Relaxed structures: I-42d CuBSe2(110) on R-3m Sb2Te3(0001)

3 cells of CuBSe2(110) on 7 of Sb2Te3(0001), with [1-10] along [10-10]; the film is strained by +3.6% and −0.5% in the plane and −1.2% along its normal. The learned potential PET-MAD placed the film on the substrate, for up to three pairs of terminations. DFT then relaxed up to 6 Å on each side of the interface, with the rest of the substrate held and the rest of the film rigid, and the same atoms of each slab alone.

The interface (30 B, 30 Cu, 42 Sb, 60 Se and 63 Te atoms), relaxed in r2SCAN+rVV10:
225
Lattice="0 7.4168 0 -14.9872 -3.7084 0 0 0 61.44" pbc="T T F"
Te -12.841 0 6.527
Te -8.559 0 6.527
Te -4.277 0 6.527
Te -14.982 3.709 6.527
Te -10.7 3.709 6.527
Te -6.418 3.709 6.527
Te -2.136 3.709 6.527
Sb -12.842 -2.469 8.218
Sb -14.983 1.239 8.218
Sb -10.701 1.239 8.218
Sb -6.419 1.239 8.218
Sb -2.137 1.239 8.218
Sb -8.56 4.948 8.218
Sb -4.278 4.948 8.218
Te -14.985 -1.234 10.19
Te -10.703 -1.234 10.19
Te -6.421 -1.234 10.19
Te -12.844 2.474 10.19
Te -8.562 2.474 10.19
Te -4.28 2.474 10.19
Te -2.139 6.183 10.19
Sb -12.846 0 12.158
Sb -8.564 0 12.158
Sb -4.282 0 12.158
Sb 0 0 12.158
Sb -10.705 3.708 12.158
Sb -6.423 3.708 12.158
Sb -2.141 3.708 12.158
Te -12.846 -2.472 13.859
Te -10.705 1.236 13.859
Te -6.423 1.236 13.859
Te -2.141 1.236 13.859
Te -8.564 4.944 13.859
Te -4.282 4.944 13.859
Te 0 4.944 13.859
Te -10.705 -1.236 16.888
Te -6.423 -1.236 16.888
Te -12.846 2.472 16.888
Te -8.564 2.472 16.888
Te -4.282 2.472 16.888
Te 0 2.472 16.888
Te -2.141 6.181 16.888
Sb -12.846 0 18.589
Sb -8.564 0 18.589
Sb -4.282 0 18.589
Sb 0 0 18.589
Sb -10.705 3.708 18.589
Sb -6.423 3.708 18.589
Sb -2.141 3.708 18.589
Te -12.846 -2.472 20.563
Te -10.705 1.236 20.563
Te -6.423 1.236 20.563
Te -2.141 1.236 20.563
Te -8.564 4.944 20.563
Te -4.282 4.944 20.563
Te 0 4.944 20.563
Sb -10.705 -1.236 22.537
Sb -6.423 -1.236 22.537
Sb -12.846 2.472 22.537
Sb -8.564 2.472 22.537
Sb -4.282 2.472 22.537
Sb 0 2.472 22.537
Sb -2.141 6.181 22.537
Te -12.846 0 24.238
Te -8.564 0 24.238
Te -4.282 0 24.238
Te 0 0 24.238
Te -10.705 3.708 24.238
Te -6.423 3.708 24.238
Te -2.141 3.708 24.238
Te -12.846 -2.472 27.267
Te -10.705 1.236 27.267
Te -6.423 1.236 27.267
Te -2.141 1.236 27.267
Te -8.564 4.944 27.267
Te -4.282 4.944 27.267
Te 0 4.944 27.267
Sb -10.705 -1.236 28.968
Sb -6.423 -1.236 28.968
Sb -12.846 2.472 28.968
Sb -8.564 2.472 28.968
Sb -4.282 2.472 28.968
Sb 0 2.472 28.968
Sb -2.141 6.181 28.968
Te -12.843 0.005 30.923
Te -6.43 3.717 30.912
Te -2.144 3.685 30.938
Te -8.571 -0.008 30.951
Te -4.275 0 30.963
Te -0.007 0.012 30.958
Te -10.699 3.691 30.966
Sb -12.849 -2.48 32.925
Sb -14.984 1.214 32.881
Sb -10.707 1.224 32.937
Sb -6.415 1.248 32.92
Sb -8.571 4.929 32.93
Sb -4.29 4.923 32.899
Sb -2.151 1.228 32.97
Te -14.959 -1.228 34.635
Te -6.389 -1.192 34.556
Te -8.59 2.44 34.633
Te -12.889 2.495 34.568
Te -2.148 6.112 34.58
Te -10.673 -1.294 34.652
Te -4.319 2.46 34.663
Se -6.968 4.343 37.432
Se -11.964 0.692 37.475
Se -1.977 0.744 37.469
Se -7.215 0.195 38.026
Se -12.192 3.952 38.042
Se -2.193 3.975 38.034
Cu -11.113 -1.352 38.184
Cu -6.134 2.311 38.199
Cu -1.187 6.123 38.247
B -1.199 2.21 38.449
B -11.216 2.169 38.463
B -6.267 5.814 38.478
Se -14.495 -1.399 39.544
Se -9.501 2.297 39.534
Cu -8.034 4.356 39.533
Se -4.536 5.975 39.53
Cu -13.064 0.645 39.564
Cu -3.102 0.589 39.553
B -13.342 -3.15 39.737
B -8.35 0.548 39.727
B -3.359 4.249 39.73
Se -9.529 -1.182 39.91
Se -14.528 2.539 39.91
Se -4.533 2.513 39.906
Se -7.06 0.688 41.407
Se -12.054 4.4 41.413
Se -2.067 4.397 41.409
Cu -10.793 2.397 41.549
B -10.786 -1.356 41.569
Cu -5.804 -1.314 41.557
B -5.79 2.35 41.568
Cu -0.812 2.393 41.554
B -0.797 6.062 41.571
Se -12.016 0.349 41.715
Se -2.035 0.345 41.708
Se -7.024 4.053 41.713
Se -9.537 -1.503 43.24
Se -14.533 2.206 43.24
Se -4.542 2.206 43.24
Cu -13.286 -3.194 43.404
B -13.286 0.518 43.403
Cu -8.29 0.514 43.404
B -3.295 0.518 43.403
B -8.291 4.226 43.403
Cu -3.294 4.223 43.404
Se -14.527 -1.171 43.569
Se -9.532 2.537 43.569
Se -4.536 6.245 43.569
Se -12.031 0.682 45.081
Se -2.039 0.682 45.081
Se -7.035 4.391 45.081
Cu -10.787 -1.338 45.249
B -5.792 -1.339 45.246
B -10.788 2.37 45.246
Cu -5.791 2.371 45.249
B -0.797 2.37 45.246
Cu -0.796 6.079 45.249
Se -7.037 0.351 45.41
Se -12.032 4.06 45.41
Se -2.041 4.06 45.41
Se -14.533 -1.503 46.925
Se -9.537 2.206 46.925
Se -4.542 5.914 46.925
B -13.286 -3.19 47.089
Cu -13.286 0.514 47.089
B -8.291 0.518 47.089
Cu -3.294 0.514 47.089
Cu -8.29 4.223 47.089
B -3.295 4.226 47.089
Se -9.532 -1.171 47.254
Se -14.527 2.537 47.254
Se -4.536 2.537 47.254
Se -7.035 0.682 48.767
Se -12.031 4.391 48.767
Se -2.039 4.391 48.767
B -10.788 -1.339 48.931
Cu -5.791 -1.338 48.934
Cu -10.787 2.371 48.934
B -5.792 2.37 48.931
Cu -0.796 2.371 48.934
B -0.797 6.078 48.931
Se -12.032 0.351 49.095
Se -2.041 0.351 49.095
Se -7.037 4.06 49.095
Se -9.518 -1.498 50.625
Se -14.514 2.21 50.625
Se -4.522 2.21 50.625
Cu -13.294 -3.159 50.772
B -13.28 0.507 50.763
Cu -8.298 0.549 50.772
B -3.289 0.507 50.763
B -8.284 4.215 50.763
Cu -3.302 4.258 50.772
Se -14.56 -1.153 50.927
Se -9.564 2.556 50.927
Se -4.568 6.264 50.927
Se -12.016 0.665 52.421
Se -2.025 0.665 52.421
Se -7.02 4.373 52.421
B -5.86 -1.302 52.612
B -10.856 2.406 52.612
B -0.864 2.406 52.612
Cu -10.548 -1.254 52.794
Se -7.036 0.447 52.805
Cu -5.553 2.455 52.794
Se -12.032 4.156 52.805
Se -2.04 4.156 52.805
Cu -0.557 6.163 52.794
B -13.691 -3.344 53.957
B -8.696 0.364 53.957
Cu -13.696 0.586 54.024
Cu -3.704 0.586 54.024
B -3.7 4.073 53.957
Cu -8.7 4.294 54.024
Se -14.691 -1.567 54.304
Se -9.695 2.141 54.304
Se -4.7 5.85 54.304
Se -9.453 -1.118 54.923
Se -14.449 2.59 54.923
Se -4.457 2.59 54.923

The strained slab of I-42d CuBSe2(110) alone (30 B, 30 Cu and 60 Se atoms), relaxed in r2SCAN+rVV10:
120
Lattice="0 7.4168 0 -14.9872 -3.7084 0 0 0 30.72" pbc="T T F"
Se -11.951 0.718 6.577
Se -1.96 0.717 6.577
Se -6.956 4.427 6.577
Se -7.207 0.258 7.231
Se -12.202 3.965 7.233
Se -2.21 3.965 7.233
Cu -11.2 -1.288 7.478
Cu -6.204 2.421 7.478
Cu -1.208 6.129 7.478
B -6.232 -1.538 7.629
B -11.227 2.169 7.628
B -1.236 2.169 7.628
Se -14.52 -1.415 8.729
Cu -13.031 0.625 8.692
Cu -3.04 0.625 8.691
Se -9.524 2.294 8.729
Cu -8.035 4.334 8.691
Se -4.529 6.002 8.729
B -13.353 -3.155 8.926
B -8.357 0.553 8.926
B -3.362 4.262 8.926
Se -9.525 -1.187 9.105
Se -14.521 2.521 9.105
Se -4.529 2.521 9.105
Se -7.066 0.688 10.605
Se -12.062 4.396 10.604
Se -2.071 4.396 10.605
B -10.787 -1.363 10.763
Cu -5.814 -1.317 10.752
B -5.792 2.346 10.763
Cu -10.809 2.391 10.752
Cu -0.818 2.391 10.752
B -0.796 6.054 10.763
Se -12.028 0.341 10.894
Se -2.037 0.341 10.894
Se -7.032 4.049 10.894
Se -9.542 -1.51 12.433
Se -14.538 2.198 12.433
Se -4.546 2.199 12.433
Cu -13.29 -3.201 12.597
B -13.291 0.511 12.596
Cu -8.295 0.507 12.597
B -3.3 0.511 12.596
B -8.295 4.219 12.596
Cu -3.299 4.216 12.597
Se -14.532 -1.178 12.761
Se -9.536 2.53 12.761
Se -4.541 6.238 12.761
Se -12.036 0.675 14.274
Se -2.044 0.675 14.274
Se -7.04 4.384 14.274
Cu -10.792 -1.345 14.442
B -5.797 -1.346 14.438
B -10.793 2.363 14.438
Cu -5.796 2.364 14.442
B -0.801 2.363 14.438
Cu -0.8 6.072 14.442
Se -7.041 0.344 14.603
Se -12.037 4.053 14.603
Se -2.046 4.053 14.603
Se -14.538 -1.51 16.118
Se -9.542 2.199 16.118
Se -4.546 5.907 16.118
B -13.291 -3.198 16.281
Cu -13.29 0.507 16.282
B -8.295 0.511 16.281
Cu -3.299 0.507 16.282
Cu -8.295 4.216 16.282
B -3.3 4.219 16.281
Se -9.536 -1.178 16.447
Se -14.532 2.53 16.447
Se -4.541 2.53 16.447
Se -7.04 0.675 17.959
Se -12.036 4.384 17.959
Se -2.044 4.384 17.959
B -10.793 -1.346 18.124
Cu -5.796 -1.345 18.127
Cu -10.792 2.364 18.127
B -5.797 2.363 18.124
Cu -0.8 2.364 18.127
B -0.801 6.071 18.124
Se -12.037 0.344 18.288
Se -2.046 0.344 18.288
Se -7.041 4.053 18.288
Se -9.523 -1.505 19.818
Se -14.518 2.203 19.818
Se -4.527 2.203 19.818
Cu -13.299 -3.166 19.965
B -13.285 0.5 19.956
Cu -8.303 0.542 19.965
B -3.293 0.5 19.956
B -8.289 4.208 19.956
Cu -3.307 4.25 19.965
Se -14.564 -1.16 20.12
Se -9.569 2.549 20.12
Se -4.573 6.257 20.12
Se -12.021 0.658 21.614
Se -2.029 0.658 21.614
Se -7.025 4.366 21.614
B -5.864 -1.309 21.805
B -10.86 2.399 21.805
B -0.869 2.399 21.805
Cu -10.553 -1.261 21.986
Se -7.041 0.44 21.997
Cu -5.557 2.447 21.986
Se -12.036 4.149 21.997
Se -2.045 4.149 21.997
Cu -0.562 6.156 21.986
B -13.696 -3.351 23.15
B -8.7 0.357 23.15
Cu -13.7 0.579 23.217
Cu -3.709 0.579 23.217
B -3.705 4.066 23.15
Cu -8.705 4.287 23.217
Se -14.696 -1.574 23.497
Se -9.7 2.134 23.497
Se -4.704 5.843 23.497
Se -9.458 -1.125 24.116
Se -14.454 2.583 24.116
Se -4.462 2.583 24.116
